Relaxed structures from a DFT study of cyclo[CH2CH2CHCHCH] adsorbed on Hf/N-terminated HfN(100)

They can include metastable forms and reference structures, such as a clean host or a free molecule. Learned potentials proposed many of the starting structures, and made any amorphous part.

A slab (C5H7Hf40N40), relaxed in rev-vdW-DF2 with the first 40 atoms held:
92
Lattice="10.1277 0 0 0 10.1277 0 0 0 25" pbc="T T F"
N 0.01 0 6
Hf 5.074 0 6
N 3.048 1.013 6
Hf 8.112 1.013 6
Hf 1.023 2.026 6
N 6.087 2.026 6
Hf 4.061 3.038 6
N 9.125 3.038 6
N 2.035 4.051 6
Hf 7.099 4.051 6
Hf 0.01 5.064 6
N 5.074 5.064 6
Hf 3.048 6.077 6
N 8.112 6.077 6
N 1.023 7.089 6
Hf 6.087 7.089 6
N 4.061 8.102 6
Hf 9.125 8.102 6
Hf 2.035 9.115 6
N 7.099 9.115 6
Hf 0.01 0 8.265
N 5.074 0 8.265
Hf 3.048 1.013 8.265
N 8.112 1.013 8.265
N 1.023 2.026 8.265
Hf 6.087 2.026 8.265
N 4.061 3.038 8.265
Hf 9.125 3.038 8.265
Hf 2.035 4.051 8.265
N 7.099 4.051 8.265
N 0.01 5.064 8.265
Hf 5.074 5.064 8.265
N 3.048 6.077 8.265
Hf 8.112 6.077 8.265
Hf 1.023 7.089 8.265
N 6.087 7.089 8.265
Hf 4.061 8.102 8.265
N 9.125 8.102 8.265
N 2.035 9.115 8.265
Hf 7.099 9.115 8.265
Hf 5.083 0.016 10.534
Hf 8.103 1.034 10.518
Hf 1.009 2.036 10.535
Hf 4.075 3.03 10.536
Hf 7.104 4.027 10.534
Hf 0.002 5.052 10.537
Hf 3.044 6.075 10.528
Hf 6.085 7.09 10.527
Hf 9.128 8.105 10.531
Hf 2.039 9.115 10.53
N 0.004 0.006 10.552
N 3.045 1.016 10.562
N 6.088 2.024 10.569
N 9.125 3.036 10.568
N 2.038 4.048 10.56
N 5.079 5.061 10.557
N 8.108 6.071 10.558
N 1.02 7.087 10.554
N 4.064 8.107 10.555
N 7.103 9.122 10.551
Hf 3.047 1.012 12.714
N 8.115 1.002 12.747
Hf 2.033 4.054 12.714
Hf 5.066 5.074 12.708
Hf 8.114 6.09 12.707
Hf 1.022 7.093 12.713
Hf 4.06 8.103 12.71
Hf 7.098 9.111 12.706
Hf 0.013 10.123 12.707
N 1.029 2.021 12.84
Hf 9.122 3.032 12.831
N 7.091 4.076 12.79
N 5.073 10.125 12.843
Hf 6.093 2.025 12.862
N 4.061 3.042 12.857
N 0.006 5.066 12.862
N 3.044 6.078 12.852
N 6.083 7.09 12.851
N 9.124 8.108 12.854
N 2.038 9.117 12.853
H 9.503 0.403 15.046
H 7.23 9.873 15.072
C 6.618 1.892 15.292
C 8.901 2.537 15.358
C 7.568 2.952 15.352
H 7.273 4.004 15.371
C 7.397 0.637 15.723
C 8.905 1.055 15.727
H 9.7 3.204 15.696
H 5.638 2.07 15.753
H 7.083 0.299 16.725
H 9.363 0.894 16.717

A slab (C5H7Hf40N40), relaxed in rev-vdW-DF2 with the first 40 atoms held:
92
Lattice="10.1277 0 0 0 10.1277 0 0 0 25" pbc="T T F"
N 0.01 0 6
Hf 5.074 0 6
N 3.048 1.013 6
Hf 8.112 1.013 6
Hf 1.023 2.026 6
N 6.087 2.026 6
Hf 4.061 3.038 6
N 9.125 3.038 6
N 2.035 4.051 6
Hf 7.099 4.051 6
Hf 0.01 5.064 6
N 5.074 5.064 6
Hf 3.048 6.077 6
N 8.112 6.077 6
N 1.023 7.089 6
Hf 6.087 7.089 6
N 4.061 8.102 6
Hf 9.125 8.102 6
Hf 2.035 9.115 6
N 7.099 9.115 6
Hf 0.01 0 8.265
N 5.074 0 8.265
Hf 3.048 1.013 8.265
N 8.112 1.013 8.265
N 1.023 2.026 8.265
Hf 6.087 2.026 8.265
N 4.061 3.038 8.265
Hf 9.125 3.038 8.265
Hf 2.035 4.051 8.265
N 7.099 4.051 8.265
N 0.01 5.064 8.265
Hf 5.074 5.064 8.265
N 3.048 6.077 8.265
Hf 8.112 6.077 8.265
Hf 1.023 7.089 8.265
N 6.087 7.089 8.265
Hf 4.061 8.102 8.265
N 9.125 8.102 8.265
N 2.035 9.115 8.265
Hf 7.099 9.115 8.265
Hf 8.117 0.989 10.534
Hf 1.015 2.013 10.537
Hf 4.057 3.037 10.528
Hf 7.097 4.051 10.527
Hf 0.013 5.067 10.531
Hf 3.051 6.077 10.53
Hf 6.096 7.105 10.534
Hf 9.116 8.124 10.518
Hf 2.021 9.126 10.535
Hf 5.088 10.12 10.536
N 3.051 1.009 10.56
N 6.092 2.022 10.557
N 9.12 3.033 10.558
N 2.033 4.048 10.555
N 5.076 5.069 10.554
N 8.116 6.084 10.551
N 1.017 7.096 10.552
N 4.058 8.105 10.561
N 7.101 9.113 10.569
N 0.009 10.126 10.568
Hf 3.046 1.016 12.714
Hf 6.078 2.036 12.708
Hf 9.126 3.052 12.707
Hf 2.035 4.055 12.712
Hf 5.073 5.065 12.71
Hf 8.11 6.073 12.706
Hf 1.025 7.084 12.708
Hf 4.06 8.101 12.714
N 9.127 8.092 12.747
N 8.104 1.038 12.789
N 6.085 7.086 12.842
N 2.041 9.111 12.841
Hf 0.007 10.122 12.837
N 5.074 0.004 12.857
N 1.018 2.028 12.861
N 4.057 3.04 12.852
N 7.096 4.052 12.851
N 0.009 5.07 12.854
N 3.051 6.079 12.853
Hf 7.105 9.113 12.856
H 8.258 6.829 15.073
H 0.393 7.517 15.052
C 7.616 8.967 15.3
C 9.889 9.645 15.348
H 8.232 0.957 15.37
C 8.545 10.038 15.353
H 0.541 0.197 15.705
C 8.412 7.721 15.725
C 9.912 8.163 15.728
H 6.623 9.127 15.739
H 8.102 7.376 16.726
H 0.243 8.015 16.721

A slab (C5H7Hf40N40), relaxed in rev-vdW-DF2 with the first 40 atoms held:
92
Lattice="10.1277 0 0 0 10.1277 0 0 0 25" pbc="T T F"
N 0.01 0 6
Hf 5.074 0 6
N 3.048 1.013 6
Hf 8.112 1.013 6
Hf 1.023 2.026 6
N 6.087 2.026 6
Hf 4.061 3.038 6
N 9.125 3.038 6
N 2.035 4.051 6
Hf 7.099 4.051 6
Hf 0.01 5.064 6
N 5.074 5.064 6
Hf 3.048 6.077 6
N 8.112 6.077 6
N 1.023 7.089 6
Hf 6.087 7.089 6
N 4.061 8.102 6
Hf 9.125 8.102 6
Hf 2.035 9.115 6
N 7.099 9.115 6
Hf 0.01 0 8.265
N 5.074 0 8.265
Hf 3.048 1.013 8.265
N 8.112 1.013 8.265
N 1.023 2.026 8.265
Hf 6.087 2.026 8.265
N 4.061 3.038 8.265
Hf 9.125 3.038 8.265
Hf 2.035 4.051 8.265
N 7.099 4.051 8.265
N 0.01 5.064 8.265
Hf 5.074 5.064 8.265
N 3.048 6.077 8.265
Hf 8.112 6.077 8.265
Hf 1.023 7.089 8.265
N 6.087 7.089 8.265
Hf 4.061 8.102 8.265
N 9.125 8.102 8.265
N 2.035 9.115 8.265
Hf 7.099 9.115 8.265
Hf 8.114 1.012 10.527
Hf 1.027 2.027 10.528
Hf 4.069 3.051 10.536
Hf 7.093 4.075 10.534
Hf 10.125 5.072 10.536
Hf 3.063 6.065 10.534
Hf 6.094 7.067 10.518
Hf 9.116 8.087 10.534
Hf 2.033 9.114 10.53
Hf 5.071 10.124 10.531
N 3.051 1.016 10.555
N 6.091 2.031 10.558
N 9.12 3.042 10.557
N 2.034 4.054 10.56
N 5.074 5.066 10.568
N 8.111 6.079 10.569
N 1.027 7.087 10.561
N 4.066 8.096 10.552
N 7.095 9.107 10.551
N 0.008 10.123 10.554
Hf 3.048 1.009 12.712
Hf 6.086 2.011 12.708
Hf 9.133 3.028 12.708
Hf 2.037 4.048 12.714
Hf 1.024 7.09 12.714
N 6.084 7.099 12.748
Hf 4.059 8.107 12.708
Hf 7.102 9.118 12.707
Hf 0.011 10.126 12.71
N 7.107 4.025 12.789
Hf 5.077 5.069 12.845
N 3.043 6.08 12.841
Hf 8.107 6.079 12.848
N 9.127 8.106 12.842
N 8.115 1.012 12.851
N 1.027 2.023 12.852
N 4.065 3.036 12.86
N 0.01 5.059 12.858
N 2.033 9.113 12.853
N 5.074 10.122 12.854
H 4.667 7.638 15.06
H 6.917 8.374 15.063
C 5.355 5.522 15.324
C 7.61 6.258 15.319
H 7.056 4.127 15.371
C 6.717 5.166 15.352
H 4.608 4.823 15.717
H 8.62 6.131 15.725
C 5.296 7 15.725
C 6.784 7.485 15.725
H 4.84 7.124 16.722
H 7.081 7.851 16.723
